Relaxed point defects in Ba2SiSnAs4 (C2/c)

Each is one defect in a periodic cell, named by the atoms that it adds and removes. Nearby atoms may have rearranged, and its site needn't be the most stable one. Unless it was free, the lattice is the bulk crystal's, which may come from another functional.

One interstitial As atom (As33Ba16Si8Sn8, charge -1), loosely relaxed in r2SCAN:
65
Lattice="0 -11.1878 0 -11.3277 0 0.0027 2.5138 0 -15.0124" pbc="T T T"
As 1.928 -9.111 -14.041
As -6.766 -6.461 -13.977
As -3.327 -3.859 -14.036
As -1.387 -0.556 -14.022
Ba -8.879 -3.87 -13.487
Ba -3.702 -9.245 -13.324
Ba -0.93 -6.221 -13.285
Ba -6.976 -0.287 -13.249
Si -2.407 -2.185 -12.629
Sn 0.35 -10.509 -12.489
Si -8.105 -7.774 -12.55
Sn -5.208 -4.88 -12.532
As -0.752 -3.347 -11.425
As -3.83 -0.819 -11.326
As -6.554 -8.91 -11.216
As -3.705 -6.626 -11.207
As -9.427 -6.405 -11.17
As 1.871 -1.082 -11.248
As -1.176 -8.91 -11.073
As -6.762 -3.337 -11.029
Sn -2.276 -4.865 -9.941
Si -5.149 -2.113 -9.865
Sn -8.067 -10.54 -9.848
Si 0.47 -7.742 -9.846
Ba -4.048 -9.408 -9.163
Ba -6.348 -6.072 -9.152
Ba -9.655 -3.756 -9.206
Ba -0.91 -0.667 -9.21
As -9.83 -9.307 -8.371
As -0.627 -6.209 -8.411
As -3.856 -3.466 -8.388
As -6.342 -0.696 -8.381
As -2.507 -10.551 -6.554
As -4.716 -7.544 -6.595
As -8.167 -4.957 -6.598
As 0.737 -2.083 -6.594
Ba -8.088 -10.669 -5.822
Ba 0.847 -7.429 -5.822
Ba -2.298 -4.985 -5.772
Ba -4.783 -1.816 -5.75
Si -3.641 -9.06 -5.109
Sn -6.428 -6.241 -5.107
Si -9.337 -3.495 -5.144
Sn -0.867 -0.734 -5.027
As -7.702 -2.277 -3.995
As -2.008 -7.883 -3.882
As -5.061 -10.386 -3.757
As 0.542 -10.153 -3.75
As -7.942 -7.846 -3.727
As -10.648 -4.829 -3.709
As -5.03 -4.511 -3.724
As -2.379 -2.237 -3.503
Sn -3.535 -6.288 -2.464
Sn -9.229 -0.712 -2.49
Si -6.396 -8.992 -2.402
Si -0.746 -3.515 -2.396
Ba -2.24 -10.548 -1.662
Ba -7.541 -5.263 -1.692
Ba -10.77 -7.554 -1.635
Ba -5.709 -1.719 -1.442
As -7.748 -10.301 -0.986
As -1.77 -5.079 -0.96
As -11.063 -1.854 -1.007
As -5.118 -7.661 -0.912
As -8.789 -2.763 -0.128

One interstitial As atom (As33Ba16Si8Sn8, charge -3), relaxed in r2SCAN:
65
Lattice="0 -11.1878 0 -11.3277 0 0.0027 2.5138 0 -15.0124" pbc="T T T"
As 2.337 -9.715 -14.309
As -6.681 -6.515 -14.153
As -1.342 -0.552 -14.137
As -3.942 -3.489 -14.017
Ba -1.488 -5.895 -13.545
Ba -3.691 -9.174 -13.434
Ba 2.228 -3.938 -13.358
Ba -6.554 -0.812 -13.346
Si -7.999 -8.095 -12.909
Si -2.468 -2.105 -12.734
Sn 0.486 -10.608 -12.644
Sn -5.536 -5.006 -12.29
As 1.579 -6.882 -11.842
As -0.745 -3.3 -11.617
As -6.425 -9.077 -11.508
As -1.151 -9.009 -11.279
As -9.363 -1.143 -11.281
As -3.581 -0.587 -11.311
As -3.767 -6.562 -11.113
As -8.055 -5.572 -10.796
As -6.641 -3.078 -10.836
Sn -7.939 -10.548 -10.013
Si 0.458 -7.889 -10.018
Sn -2.179 -4.797 -10.031
Si -4.872 -1.882 -9.864
Ba -3.977 -9.265 -9.154
Ba -0.792 -0.576 -9.207
Ba -9.608 -3.647 -9.039
As -0.512 -6.241 -8.605
Ba -5.817 -5.461 -8.615
As -9.669 -9.254 -8.506
As -3.393 -3.117 -8.396
As -6.183 -0.52 -8.407
As -2.415 -10.491 -6.527
As -4.806 -7.588 -6.517
As 0.742 -2.018 -6.5
As -8.196 -4.999 -6.427
Ba 0.836 -7.462 -5.862
Ba -8.096 -10.728 -5.811
Ba -2.241 -5.005 -5.783
Ba -4.744 -1.731 -5.768
Si -3.642 -9.058 -5.097
Si -9.343 -3.461 -5.06
Sn -6.484 -6.359 -4.822
Sn -0.823 -0.685 -4.848
As -2.045 -7.854 -3.857
As -4.913 -4.384 -3.827
As -7.733 -2.257 -3.84
As -5.052 -10.39 -3.735
As -10.569 -9.99 -3.701
As 0.613 -4.826 -3.711
As -8.241 -8.109 -3.635
As -2.492 -2.451 -3.628
Sn -3.603 -6.209 -2.505
Si -6.513 -9.096 -2.407
Si -0.804 -3.487 -2.371
Sn -9.282 -0.672 -2.402
Ba -2.057 -10.751 -1.821
Ba -7.696 -5.113 -1.832
Ba -11.004 -7.439 -1.617
Ba -5.246 -1.956 -1.606
As -5.356 -7.513 -1.057
As -7.462 -10.686 -0.935
As -1.937 -4.954 -0.904
As -11.024 -1.983 -0.927

One interstitial As atom (As33Ba16Si8Sn8, charge +2, atomic moments summing to 0.5 μB), loosely relaxed in r2SCAN:
65
Lattice="0 -11.1878 0 -11.3277 0 0.0027 2.5138 0 -15.0124" pbc="T T T"
As -3.024 -5.636 -14.23
As 2.168 -9.211 -14.02
As -7.361 -5.981 -13.981
As -4.032 -3.213 -14.022
As -1.04 -0.839 -14.023
Ba -3.393 -9.568 -13.365
Ba -0.147 -6.721 -13.363
Ba 1.8 -3.385 -13.401
Ba -6.781 -0.476 -13.252
Si -2.418 -2.144 -12.582
Sn 0.527 -10.578 -12.466
Si -8.027 -7.717 -12.51
Sn -5.642 -4.706 -12.509
As -3.763 -6.537 -11.949
As -0.882 -3.542 -11.534
As -6.378 -8.864 -11.295
As -3.787 -0.791 -11.222
As -1.054 -8.968 -11.131
As -9.323 -1.058 -11.093
As -9.315 -6.453 -10.975
As -6.971 -3.181 -10.906
Sn -2.414 -5.05 -10.131
Sn -7.927 -10.418 -9.822
Si 0.51 -7.826 -9.772
Si -5.172 -2.089 -9.822
Ba -3.772 -9.117 -9.159
Ba -0.879 -0.687 -9.19
Ba -6.41 -6.033 -9.065
Ba 1.392 -3.926 -9.107
As -0.988 -6.507 -8.46
As -3.927 -3.642 -8.499
As -6.059 -0.409 -8.411
As -9.809 -9.385 -8.31
As -8.161 -4.943 -6.561
As 1.001 -1.858 -6.634
As -2.563 -10.599 -6.548
As -5.036 -7.758 -6.519
Ba 0.835 -7.407 -5.84
Ba -2.452 -5.099 -5.781
Ba -4.82 -1.889 -5.848
Ba -7.853 -10.473 -5.744
Si -9.301 -3.406 -5.161
Si -3.674 -9.094 -5.087
Sn -0.761 -0.667 -5.113
Sn -6.559 -6.297 -4.975
As -2.037 -7.89 -3.9
As 0.604 -4.775 -3.872
As -7.648 -2.235 -3.941
As 0.616 -10.092 -3.76
As -5.184 -4.545 -3.653
As -2.272 -2.221 -3.653
As -4.959 -10.395 -3.605
As -8.013 -7.753 -3.382
Sn -3.566 -6.254 -2.506
Sn -9.192 -0.655 -2.523
Si -0.689 -3.444 -2.439
Si -6.394 -9.054 -2.306
Ba -1.912 -10.717 -1.662
Ba -10.948 -7.409 -1.695
Ba -8.073 -4.733 -1.665
Ba -5.123 -1.882 -1.669
As -1.927 -4.874 -1.019
As -10.672 -2.125 -0.956
As -7.512 -10.608 -0.923
As -4.93 -7.767 -0.838

One interstitial As atom (As33Ba16Si8Sn8, charge -4, atomic moments summing to 0.5 μB), relaxed in r2SCAN:
65
Lattice="0 -11.1878 0 -11.3277 0 0.0027 2.5138 0 -15.0124" pbc="T T T"
As 2.359 -9.785 -14.334
As -6.565 -6.802 -14.222
As -1.334 -0.526 -14.129
As -3.921 -3.441 -14.016
Ba -1.518 -5.878 -13.519
Ba -3.766 -9.128 -13.423
Ba -9.084 -3.972 -13.362
Ba -6.514 -0.892 -13.297
Si -7.957 -8.201 -12.962
Si -2.463 -2.084 -12.751
Sn 0.49 -10.603 -12.651
Sn -5.695 -4.937 -12.358
As 1.635 -6.926 -11.891
As -0.744 -3.292 -11.624
As -6.439 -9.136 -11.474
As -1.155 -8.985 -11.302
As -9.38 -1.166 -11.271
As -3.587 -0.578 -11.3
As -3.864 -6.472 -11.149
As -8.036 -5.58 -10.824
As -6.628 -3.004 -10.683
Sn -2.218 -4.773 -10.056
Sn -7.949 -10.585 -9.978
Si 0.463 -7.879 -10.049
Si -4.868 -1.82 -9.773
Ba -3.921 -9.17 -9.187
Ba -0.797 -0.565 -9.243
Ba -9.632 -3.671 -9.062
As -0.534 -6.237 -8.632
Ba -5.797 -5.401 -8.619
As -9.705 -9.258 -8.509
As -3.344 -3.082 -8.36
As -6.097 -0.351 -8.336
As -2.433 -10.496 -6.541
As -4.802 -7.549 -6.523
As 0.754 -2.018 -6.505
As -8.204 -5.002 -6.436
Ba 0.829 -7.462 -5.872
Ba -8.109 -10.729 -5.805
Ba -2.231 -5.005 -5.779
Ba -4.757 -1.74 -5.748
Si -3.657 -9.051 -5.12
Si -9.342 -3.465 -5.061
Sn -0.824 -0.674 -4.865
Sn -6.498 -6.354 -4.817
As -2.051 -7.865 -3.875
As -4.915 -4.391 -3.822
As -7.739 -2.269 -3.826
As -5.057 -10.382 -3.748
As -10.571 -9.993 -3.694
As 0.617 -4.832 -3.71
As -8.249 -8.115 -3.625
As -2.477 -2.448 -3.638
Sn -3.597 -6.218 -2.509
Si -6.517 -9.11 -2.401
Si -0.802 -3.494 -2.372
Sn -9.281 -0.676 -2.387
Ba -2.065 -10.747 -1.819
Ba -7.694 -5.131 -1.771
Ba -11.044 -7.443 -1.619
Ba -5.212 -1.974 -1.593
As -5.339 -7.528 -1.061
As -7.418 -10.738 -0.942
As -1.953 -4.944 -0.901
As -11.035 -1.99 -0.924

One interstitial Ba atom (As32Ba17Si8Sn8, charge +2), loosely relaxed in r2SCAN:
65
Lattice="0 -11.1878 0 -11.3277 0 0.0027 2.5138 0 -15.0124" pbc="T T T"
Ba -2.104 -4.744 -14.261
As -1.316 -0.623 -14.071
As 2.306 -9.493 -13.99
As -6.97 -6.245 -13.993
As -4.432 -2.79 -14.016
Ba -0.004 -7.467 -13.728
Ba -3.722 -9.276 -13.336
Ba 2.102 -3.768 -13.286
Ba -6.706 -0.62 -13.119
Si -2.646 -1.868 -12.561
Si -7.974 -7.818 -12.53
Sn -5.395 -4.771 -12.476
Sn 0.507 -10.78 -12.448
As -3.543 -6.463 -11.659
As -0.941 -3.23 -11.599
As -1.065 -9.084 -11.166
As -6.43 -8.957 -11.222
As -9.434 -6.472 -11.236
As -9.332 -1.212 -11.065
As -3.844 -0.609 -11.025
As -6.857 -3.296 -10.868
Sn -2.296 -4.857 -10.054
Si 0.469 -7.813 -9.899
Sn -7.987 -10.513 -9.815
Si -5.173 -2.062 -9.738
Ba -3.753 -9.058 -9.111
Ba -6.401 -6.102 -9.118
Ba 1.436 -3.971 -9.134
Ba -0.875 -0.651 -9.112
As -0.882 -6.447 -8.492
As -9.767 -9.264 -8.379
As -3.899 -3.583 -8.415
As -6.15 -0.424 -8.333
As -8.124 -4.883 -6.568
As 0.805 -2.04 -6.611
As -2.593 -10.6 -6.518
As -4.755 -7.474 -6.488
Ba -8.03 -10.584 -5.79
Ba 0.844 -7.405 -5.844
Ba -2.363 -5.031 -5.754
Ba -4.844 -1.879 -5.8
Si -3.625 -9.028 -5.076
Si -9.372 -3.476 -5.134
Sn -0.887 -0.78 -5.077
Sn -6.462 -6.175 -4.991
As -7.756 -2.249 -3.93
As 0.518 -10.184 -3.809
As -1.985 -7.937 -3.782
As 0.595 -4.84 -3.774
As -5.044 -10.313 -3.724
As -7.985 -7.755 -3.629
As -5.135 -4.438 -3.539
As -2.368 -2.322 -3.545
Sn -3.573 -6.312 -2.501
Sn -9.304 -0.672 -2.483
Si -6.443 -8.971 -2.37
Si -0.71 -3.499 -2.352
Ba -1.977 -10.832 -1.685
Ba -10.645 -7.695 -1.651
Ba -8.043 -4.816 -1.712
Ba -5.529 -1.501 -1.711
As -1.721 -5.163 -0.955
As -7.827 -10.297 -0.949
As -5.292 -7.491 -0.877
As -10.783 -2.116 -0.874

One interstitial Ba atom (As32Ba17Si8Sn8, charge +1, atomic moments summing to 0.4 μB), loosely relaxed in r2SCAN:
65
Lattice="0 -11.1878 0 -11.3277 0 0.0027 2.5138 0 -15.0124" pbc="T T T"
Ba -2.133 -4.756 -14.228
As -1.366 -0.669 -14.082
As -8.98 -9.45 -13.973
As -6.946 -6.282 -13.992
As -4.396 -2.741 -14.005
Ba 0.037 -7.466 -13.686
Ba -3.694 -9.303 -13.333
Ba 2.128 -3.788 -13.281
Ba -6.71 -0.614 -13.105
Si -2.659 -1.87 -12.568
Sn 0.504 -10.797 -12.534
Si -7.943 -7.819 -12.547
Sn -5.425 -4.727 -12.53
As -3.629 -6.466 -11.635
As -0.944 -3.237 -11.598
As -1.052 -9.116 -11.16
As -6.416 -8.959 -11.211
As -9.391 -6.483 -11.208
As -9.364 -1.21 -11.072
As -3.828 -0.607 -11.008
As -6.861 -3.292 -10.848
Sn -2.315 -4.87 -10.074
Si 0.475 -7.827 -9.907
Sn -7.998 -10.522 -9.832
Si -5.169 -2.065 -9.738
Ba -6.382 -6.1 -9.155
Ba -3.743 -9.043 -9.126
Ba 1.445 -3.965 -9.149
Ba -0.865 -0.652 -9.14
As -0.873 -6.44 -8.506
As -9.763 -9.27 -8.374
As -3.881 -3.572 -8.408
As -6.157 -0.423 -8.338
As -8.126 -4.883 -6.572
As 0.781 -2.057 -6.607
As -2.603 -10.602 -6.522
As -4.755 -7.467 -6.492
Ba -8.034 -10.584 -5.793
Ba 0.846 -7.403 -5.848
Ba -2.36 -5.028 -5.757
Ba -4.852 -1.886 -5.803
Si -3.628 -9.024 -5.081
Si -9.378 -3.483 -5.134
Sn -0.9 -0.776 -5.072
Sn -6.464 -6.168 -4.991
As -7.763 -2.251 -3.936
As 0.509 -10.185 -3.805
As -1.982 -7.937 -3.792
As 0.597 -4.844 -3.761
As -5.05 -10.312 -3.735
As -7.983 -7.742 -3.621
As -5.137 -4.439 -3.533
As -2.376 -2.31 -3.533
Sn -3.567 -6.312 -2.498
Sn -9.303 -0.667 -2.481
Si -6.44 -8.967 -2.374
Si -0.719 -3.499 -2.349
Ba -8.051 -4.793 -1.671
Ba -5.547 -1.494 -1.718
Ba -1.971 -10.824 -1.626
Ba -10.647 -7.694 -1.645
As -7.848 -10.262 -0.958
As -1.733 -5.154 -0.95
As -5.257 -7.521 -0.871
As -10.784 -2.121 -0.877

One interstitial Si atom (As32Ba16Si9Sn8, charge +4), loosely relaxed in r2SCAN:
65
Lattice="0 -11.1878 0 -11.3277 0 0.0027 2.5138 0 -15.0124" pbc="T T T"
As 2.111 -9.191 -14.107
As -6.551 -6.289 -14.112
Si -4.019 -6.173 -14.118
As -3.956 -3.67 -14.093
As -0.988 -0.995 -14.053
Ba -0.454 -6.594 -13.406
Ba 1.754 -3.351 -13.431
Ba -6.84 -0.506 -13.357
Ba -3.318 -9.775 -13.345
Si -7.875 -7.848 -12.637
Si -2.39 -2.352 -12.637
Sn 0.54 -10.608 -12.528
Sn -5.593 -4.671 -12.225
As -3.742 -6.69 -11.74
As -0.829 -3.569 -11.474
As -6.31 -9.031 -11.402
As -9.229 -6.34 -11.357
As -3.804 -0.99 -11.334
As -1.004 -8.978 -11.169
As -9.339 -1.066 -11.067
As -7.139 -3.084 -10.948
Sn -2.397 -5.009 -10.076
Si 0.637 -7.723 -10.005
Sn -7.875 -10.454 -9.879
Si -5.23 -2.15 -9.849
Ba -3.759 -9.118 -9.167
Ba -0.807 -0.562 -9.165
Ba -6.701 -6.352 -9.056
Ba 1.408 -3.944 -9.087
As -0.868 -6.513 -8.58
As -4.198 -3.867 -8.543
As -6.023 -0.418 -8.454
As -9.492 -9.008 -8.438
As 0.958 -1.802 -6.691
As -8.176 -4.915 -6.568
As -2.531 -10.482 -6.509
As -5 -7.734 -6.504
Ba -4.767 -1.825 -5.872
Ba -7.863 -10.407 -5.806
Ba 0.761 -7.432 -5.845
Ba -2.541 -5.157 -5.833
Si -9.343 -3.353 -5.232
Sn -0.802 -0.682 -5.116
Si -3.711 -9.061 -5.012
Sn -6.551 -6.254 -5.001
As -7.68 -2.123 -4.061
As 0.514 -4.732 -3.992
As 0.574 -10.085 -3.797
As -2.155 -7.854 -3.728
As -5.206 -4.468 -3.675
As -2.342 -2.238 -3.669
As -5.012 -10.314 -3.499
As -8.06 -7.695 -3.452
Sn -9.219 -0.605 -2.56
Si -0.729 -3.438 -2.479
Sn -3.67 -6.151 -2.411
Si -6.518 -8.977 -2.284
Ba -8.205 -4.567 -1.957
Ba -1.906 -10.776 -1.688
Ba -10.914 -7.426 -1.715
Ba -5.262 -1.823 -1.669
As -1.827 -4.937 -0.997
As -10.696 -2.124 -1.017
As -7.638 -10.503 -0.897
As -5.253 -7.537 -0.68

One interstitial Si atom (As32Ba16Si9Sn8, charge +3, atomic moments summing to 0.5 μB), loosely relaxed in r2SCAN:
65
Lattice="0 -11.1878 0 -11.3277 0 0.0027 2.5138 0 -15.0124" pbc="T T T"
Si -3.955 -6.204 -14.23
As 2.036 -9.137 -14.086
As -6.511 -6.443 -14.121
As -3.763 -3.698 -14.132
As -1.014 -0.934 -14.036
Ba -0.465 -6.565 -13.367
Ba 1.734 -3.336 -13.42
Ba -3.353 -9.746 -13.324
Ba -6.859 -0.464 -13.341
Si -7.962 -7.818 -12.624
Si -2.39 -2.274 -12.63
Sn 0.516 -10.581 -12.519
Sn -5.545 -4.68 -12.389
As -3.745 -6.673 -11.777
As -6.371 -8.995 -11.39
As -0.834 -3.488 -11.426
As -9.285 -6.338 -11.291
As -3.797 -0.933 -11.278
As -1.031 -8.965 -11.144
As -9.352 -1.05 -11.088
As -7.076 -3.143 -11.021
Sn -2.397 -5.015 -10.107
Sn -7.904 -10.45 -9.872
Si 0.598 -7.725 -9.95
Si -5.227 -2.161 -9.869
Ba -3.81 -9.161 -9.185
Ba -0.813 -0.57 -9.181
Ba -6.653 -6.281 -9.109
Ba 1.432 -3.916 -9.098
As -4.182 -3.861 -8.554
As -0.889 -6.484 -8.543
As -9.556 -9.066 -8.407
As -6.093 -0.48 -8.446
As 0.949 -1.813 -6.674
As -8.162 -4.907 -6.563
As -2.566 -10.524 -6.527
As -5.021 -7.736 -6.518
Ba -4.796 -1.865 -5.875
Ba -7.866 -10.412 -5.8
Ba 0.801 -7.402 -5.838
Ba -2.541 -5.156 -5.838
Si -9.342 -3.359 -5.215
Sn -0.81 -0.671 -5.114
Si -3.713 -9.069 -5.042
Sn -6.557 -6.265 -4.989
As 0.523 -4.734 -3.961
As -7.682 -2.135 -4.04
As 0.57 -10.075 -3.791
As -2.128 -7.86 -3.787
As -5.202 -4.495 -3.655
As -2.338 -2.226 -3.66
As -5.01 -10.341 -3.549
As -8.038 -7.7 -3.408
Sn -9.223 -0.604 -2.557
Si -0.73 -3.428 -2.468
Sn -3.639 -6.185 -2.423
Si -6.472 -9.001 -2.284
Ba -8.198 -4.562 -1.874
Ba -1.938 -10.734 -1.681
Ba -10.92 -7.419 -1.695
Ba -5.236 -1.828 -1.666
As -1.834 -4.93 -0.996
As -10.704 -2.105 -1.002
As -7.611 -10.529 -0.907
As -5.097 -7.664 -0.704

One interstitial Sn atom (As32Ba16Si8Sn9, charge +4), loosely relaxed in r2SCAN:
65
Lattice="0 -11.1878 0 -11.3277 0 0.0027 2.5138 0 -15.0124" pbc="T T T"
Sn 1.734 -0.61 -14.274
As -3.56 -3.593 -14.093
As 1.625 -9.052 -13.999
As -6.643 -6.571 -14.013
As -1.072 -0.593 -14.042
Ba -3.906 -8.954 -13.415
Ba -6.039 -1.054 -13.406
Ba -1.153 -6.11 -13.348
Ba -8.982 -4.191 -13.304
Si -8.054 -7.893 -12.585
Si -2.25 -2.237 -12.613
Sn -5.123 -4.992 -12.5
Sn 0.097 -10.285 -12.147
As 1.93 -1.101 -11.599
As -6.495 -9.162 -11.47
As -0.654 -3.421 -11.411
As 1.867 -6.544 -11.256
As -3.581 -0.74 -11.312
As -3.66 -6.654 -11.078
As -6.684 -3.361 -11.143
As -1.464 -8.677 -10.915
Sn -8.039 -10.591 -10.029
Si -5.041 -2.118 -9.965
Sn -2.205 -4.854 -9.88
Si 0.432 -7.738 -9.806
Ba -4.232 -9.515 -9.07
Ba -6.434 -6.137 -9.147
Ba -9.438 -3.553 -9.131
Ba -1.021 -0.772 -9.038
As -9.859 -9.462 -8.513
As -6.497 -0.892 -8.526
As -0.381 -6.004 -8.424
As -3.842 -3.438 -8.43
As -4.682 -7.39 -6.668
As -2.444 -10.466 -6.552
As -8.21 -4.965 -6.525
As 0.687 -2.12 -6.497
Ba 0.861 -7.482 -5.867
Ba -8.172 -10.744 -5.841
Ba -2.19 -4.821 -5.802
Ba -4.818 -1.8 -5.827
Si -3.658 -8.942 -5.216
Sn -6.457 -6.283 -5.106
Si -9.338 -3.489 -5.049
Sn -0.859 -0.655 -4.971
As -5.137 -10.322 -3.98
As -2.008 -7.711 -4.028
As -5.087 -4.486 -3.796
As -7.73 -2.29 -3.815
As -7.996 -7.836 -3.663
As 0.471 -10.085 -3.605
As -10.647 -4.786 -3.58
As -2.347 -2.09 -3.404
Si -6.387 -9.029 -2.468
Sn -3.552 -6.18 -2.545
Sn -9.243 -0.609 -2.473
Si -0.79 -3.445 -2.342
Ba -2.623 -10.078 -1.919
Ba -7.589 -5.162 -1.686
Ba -5.21 -1.865 -1.712
Ba -10.892 -7.424 -1.646
As -7.465 -10.555 -1
As -5.057 -7.681 -1.004
As -1.942 -4.901 -0.904
As -10.633 -2.225 -0.829

One interstitial Sn atom (As32Ba16Si8Sn9, charge +2), loosely relaxed in r2SCAN:
65
Lattice="0 -11.1878 0 -11.3277 0 0.0027 2.5138 0 -15.0124" pbc="T T T"
As -4.22 -3.061 -14.061
As -1.223 -0.682 -14.057
As 2.318 -9.411 -14.043
As -7.172 -6.131 -14.01
Sn -2.474 -5.085 -13.846
Ba 0.05 -7.137 -13.614
Ba -3.556 -9.374 -13.381
Ba 1.914 -3.588 -13.367
Ba -6.725 -0.581 -13.198
Si -2.556 -1.989 -12.609
Sn 0.519 -10.657 -12.486
Si -7.967 -7.807 -12.536
Sn -5.595 -4.738 -12.471
As -3.752 -6.478 -11.674
As -0.983 -3.521 -11.725
As -6.387 -8.941 -11.261
As -1.05 -8.989 -11.181
As -9.319 -6.463 -11.113
As -9.364 -1.147 -11.103
As -3.79 -0.693 -11.139
As -6.938 -3.208 -10.873
Sn -2.388 -4.938 -10.04
Si 0.506 -7.803 -9.859
Sn -7.971 -10.481 -9.848
Si -5.16 -2.067 -9.791
Ba -3.772 -9.104 -9.157
Ba -6.373 -6.047 -9.066
Ba 1.386 -3.967 -9.144
Ba -0.849 -0.616 -9.124
As -0.929 -6.469 -8.49
As -9.784 -9.32 -8.365
As -3.884 -3.548 -8.421
As -6.118 -0.426 -8.394
As -8.227 -4.993 -6.586
As 0.911 -1.97 -6.635
As -2.497 -10.519 -6.541
As -4.878 -7.645 -6.53
Ba -7.944 -10.563 -5.764
Ba 0.776 -7.461 -5.838
Ba -4.781 -1.802 -5.819
Ba -2.414 -5.083 -5.742
Si -9.324 -3.46 -5.151
Si -3.648 -9.063 -5.063
Sn -0.796 -0.72 -5.102
Sn -6.538 -6.291 -5.04
As -7.68 -2.271 -3.944
As 0.596 -10.16 -3.762
As -2.062 -7.886 -3.79
As 0.616 -4.816 -3.815
As -5.16 -4.511 -3.735
As -4.998 -10.361 -3.648
As -8.029 -7.826 -3.561
As -2.294 -2.269 -3.621
Sn -3.65 -6.255 -2.467
Sn -9.219 -0.705 -2.493
Si -0.689 -3.47 -2.4
Si -6.419 -9.011 -2.325
Ba -7.921 -4.909 -1.757
Ba -1.933 -10.777 -1.681
Ba -10.862 -7.483 -1.727
Ba -5.217 -1.814 -1.722
As -1.943 -4.911 -0.989
As -7.563 -10.57 -0.946
As -10.742 -2.112 -0.91
As -5.304 -7.442 -0.82

One interstitial Sn atom (As32Ba16Si8Sn9, charge +3, atomic moments summing to 0.5 μB), loosely relaxed in r2SCAN:
65
Lattice="0 -11.1878 0 -11.3277 0 0.0027 2.5138 0 -15.0124" pbc="T T T"
Sn 1.714 -0.635 -14.459
As -3.592 -3.568 -14.077
As 1.645 -8.955 -14.01
As -6.658 -6.537 -14.018
As -1.255 -0.543 -13.991
Ba -3.822 -9.039 -13.396
Ba -6.071 -1.028 -13.382
Ba -1.109 -6.125 -13.323
Ba -8.992 -4.159 -13.309
Si -8.078 -7.824 -12.578
Si -2.332 -2.193 -12.582
Sn -5.13 -4.992 -12.497
Sn 0.14 -10.284 -12.242
As 1.948 -1.075 -11.689
As -6.504 -9.121 -11.49
As -0.699 -3.381 -11.408
As -9.424 -6.477 -11.173
As -3.65 -0.755 -11.229
As -3.649 -6.664 -11.109
As -6.694 -3.369 -11.132
As -1.39 -8.727 -10.898
Sn -8.03 -10.598 -10.063
Sn -2.223 -4.853 -9.881
Si -5.083 -2.142 -9.907
Si 0.459 -7.72 -9.789
Ba -6.435 -6.142 -9.158
Ba -9.452 -3.538 -9.157
Ba -4.237 -9.506 -9.077
Ba -0.973 -0.694 -9.076
As -9.8 -9.439 -8.513
As -6.537 -0.893 -8.495
As -0.399 -5.998 -8.411
As -3.91 -3.518 -8.399
As -4.688 -7.405 -6.653
As -8.248 -5.018 -6.556
As -2.428 -10.46 -6.545
As 0.661 -2.122 -6.513
Ba 0.819 -7.532 -5.872
Ba -8.171 -10.737 -5.82
Ba -2.188 -4.818 -5.787
Ba -4.776 -1.772 -5.824
Si -3.66 -8.952 -5.201
Sn -6.462 -6.265 -5.111
Si -9.34 -3.506 -5.093
Sn -0.863 -0.671 -4.951
As -2.017 -7.722 -4.007
As -5.134 -10.324 -3.949
As -7.696 -2.301 -3.902
As -5.085 -4.471 -3.795
As -7.995 -7.817 -3.664
As -10.661 -4.835 -3.669
As 0.486 -10.129 -3.572
As -2.304 -2.103 -3.332
Si -6.402 -9.019 -2.457
Sn -3.558 -6.176 -2.538
Sn -9.214 -0.68 -2.482
Si -0.7 -3.475 -2.331
Ba -2.638 -10.048 -1.85
Ba -7.647 -5.09 -1.701
Ba -5.211 -1.863 -1.69
Ba -10.86 -7.449 -1.646
As -7.488 -10.555 -1.005
As -5.097 -7.643 -0.993
As -1.904 -4.923 -0.916
As -10.409 -2.411 -0.857

One interstitial Sn atom (As32Ba16Si8Sn9, charge +1, atomic moments summing to 0.5 μB), relaxed in r2SCAN:
65
Lattice="0 -11.1878 0 -11.3277 0 0.0027 2.5138 0 -15.0124" pbc="T T T"
As -1.202 -0.679 -14.066
As 2.329 -9.375 -14.037
As -7.192 -6.208 -14.023
As -4.173 -3.003 -14.037
Sn -2.461 -5.028 -13.78
Ba 0.031 -7.16 -13.604
Ba -3.544 -9.375 -13.374
Ba 1.941 -3.633 -13.358
Ba -6.721 -0.592 -13.174
Sn -5.66 -4.7 -12.551
Si -2.527 -1.944 -12.634
Sn 0.533 -10.662 -12.53
Si -7.972 -7.818 -12.542
As -3.825 -6.451 -11.676
As -0.978 -3.505 -11.728
As -6.389 -8.943 -11.254
As -1.043 -9.025 -11.16
As -9.321 -6.472 -11.112
As -9.384 -1.159 -11.106
As -3.767 -0.686 -11.123
As -6.944 -3.228 -10.825
Sn -2.403 -4.942 -10.063
Sn -7.977 -10.5 -9.861
Si 0.501 -7.814 -9.86
Si -5.153 -2.075 -9.795
Ba -3.764 -9.094 -9.173
Ba 1.394 -3.964 -9.156
Ba -6.367 -6.05 -9.11
Ba -0.839 -0.612 -9.147
As -0.927 -6.458 -8.497
As -9.764 -9.315 -8.361
As -3.862 -3.54 -8.416
As -6.11 -0.424 -8.399
As -8.224 -4.99 -6.593
As 0.909 -1.972 -6.632
As -2.503 -10.524 -6.544
As -4.893 -7.651 -6.531
Ba -7.937 -10.557 -5.764
Ba 0.777 -7.459 -5.842
Ba -4.783 -1.811 -5.823
Ba -2.424 -5.094 -5.743
Si -9.321 -3.461 -5.153
Si -3.655 -9.066 -5.067
Sn -0.801 -0.719 -5.1
Sn -6.547 -6.288 -5.035
As -7.68 -2.275 -3.942
As 0.595 -10.161 -3.762
As -2.07 -7.89 -3.794
As 0.623 -4.816 -3.813
As -5.001 -10.367 -3.655
As -5.162 -4.513 -3.733
As -8.036 -7.822 -3.556
As -2.294 -2.269 -3.617
Sn -3.657 -6.259 -2.457
Sn -9.216 -0.705 -2.492
Si -0.69 -3.476 -2.399
Si -6.416 -9.01 -2.328
Ba -10.88 -7.478 -1.73
Ba -7.916 -4.901 -1.704
Ba -5.211 -1.811 -1.714
Ba -1.905 -10.789 -1.644
As -1.959 -4.901 -0.984
As -7.56 -10.568 -0.949
As -10.741 -2.12 -0.91
As -5.326 -7.438 -0.824
